Relaxed structures: Si0.90625Ge0.09375/Si0.71875Ge0.28125 on Si(110)

Each layer is strained to the substrate's lattice, and an alloy is one quasirandom cell.

A superlattice of the two layers (Ge24Si104), relaxed in r2SCAN:
128
Lattice="7.682 0 0 0 10.864 0 0 0 31.0318" pbc="T T T"
Si 0.005 0.001 0.976
Si 3.836 0.013 0.981
Si 1.926 4.06 0.961
Si 5.757 4.081 0.996
Si 0.006 5.407 1.006
Si 3.835 5.424 0.973
Si 1.928 9.521 0.996
Si 5.755 9.527 0.984
Si 0.002 1.367 2.891
Si 3.839 1.375 2.897
Si 1.918 2.721 2.892
Si 5.764 2.715 2.903
Si 0.005 6.784 2.907
Si 3.836 6.787 2.886
Si 1.92 8.15 2.898
Si 5.763 8.13 2.872
Si 0.02 0.035 4.819
Si 3.821 0.03 4.822
Si 1.916 4.07 4.822
Si 5.765 4.064 4.824
Si 3.844 5.41 4.792
Si 7.677 5.43 4.831
Si 1.917 9.534 4.797
Ge 5.765 9.511 4.821
Si 0.004 1.365 6.76
Si 3.837 1.363 6.76
Si 1.921 2.725 6.759
Si 5.76 2.718 6.758
Ge 3.862 6.762 6.756
Si 7.662 6.767 6.763
Ge 1.895 8.175 6.755
Si 5.785 8.151 6.78
Si 3.844 0.009 8.691
Si 7.679 0.014 8.693
Si 1.916 4.067 8.69
Si 5.764 4.062 8.693
Si 3.84 5.404 8.712
Si 7.681 5.424 8.689
Si 1.918 9.533 8.711
Si 5.765 9.511 8.691
Si 0 1.369 10.613
Si 3.841 1.369 10.614
Si 1.917 2.72 10.616
Si 5.765 2.714 10.616
Si 0.003 6.787 10.605
Si 3.838 6.785 10.609
Si 5.762 8.132 10.593
Si 1.92 8.152 10.609
Si 0.02 0.034 12.539
Si 3.821 0.029 12.544
Si 1.916 4.071 12.546
Si 5.764 4.066 12.535
Si 3.845 5.41 12.514
Si 7.676 5.43 12.528
Si 1.919 9.535 12.507
Ge 5.763 9.512 12.546
Si 7.656 6.776 14.449
Si -0.001 1.371 14.475
Si 3.841 1.366 14.478
Si 1.921 2.722 14.483
Si 5.76 2.721 14.468
Ge 3.867 6.76 14.478
Ge 1.895 8.162 14.45
Si 5.785 8.158 14.508
Si 3.87 0.03 16.418
Si 7.653 0.049 16.42
Si 1.939 4.043 16.427
Si 5.742 4.039 16.42
Si 3.842 5.391 16.424
Ge 7.68 5.429 16.416
Ge 1.914 9.542 16.445
Si 5.768 9.52 16.428
Si 7.677 1.39 18.345
Si 3.846 1.35 18.362
Si 1.935 2.708 18.362
Si 5.747 2.714 18.357
Ge 3.843 6.773 18.372
Si 7.68 6.826 18.353
Si 1.909 8.159 18.382
Si 5.772 8.179 18.362
Ge 0.003 0.015 20.305
Si 3.839 0.014 20.298
Si 1.946 4.028 20.31
Si 5.736 4.05 20.281
Ge 0 5.403 20.265
Si 3.841 5.403 20.332
Si 1.948 9.51 20.284
Si 5.734 9.515 20.288
Ge 1.959 8.157 22.241
Si 3.822 1.326 22.259
Si 0.02 1.356 22.282
Si 1.928 2.707 22.266
Ge 5.756 2.716 22.261
Si 3.847 6.731 22.266
Ge 7.678 6.775 22.255
Ge 5.723 8.18 22.265
Si 3.862 0.034 24.223
Si 7.661 0.036 24.218
Si 1.95 4.036 24.214
Si 5.733 4.058 24.239
Si 3.837 5.41 24.201
Ge 1.924 9.53 24.245
Si 5.758 9.536 24.236
Ge 0.005 5.411 24.252
Si 7.679 1.389 26.138
Si 3.844 1.355 26.161
Si 1.936 2.709 26.153
Si 5.746 2.715 26.16
Si 0 6.824 26.172
Ge 3.842 6.775 26.164
Si 1.909 8.156 26.188
Si 5.773 8.177 26.156
Ge 0.003 0.016 28.1
Si 3.839 0.013 28.093
Si 1.946 4.027 28.102
Si 5.737 4.047 28.085
Ge 0.002 5.403 28.085
Si 3.84 5.402 28.126
Si 1.947 9.509 28.089
Si 5.736 9.514 28.08
Si 0.025 1.349 30.082
Si 3.817 1.322 30.056
Si 1.927 2.709 30.058
Ge 5.756 2.712 30.066
Si 3.842 6.733 30.059
Ge 0 6.765 30.087
Ge 1.959 8.169 30.06
Ge 5.725 8.173 30.053
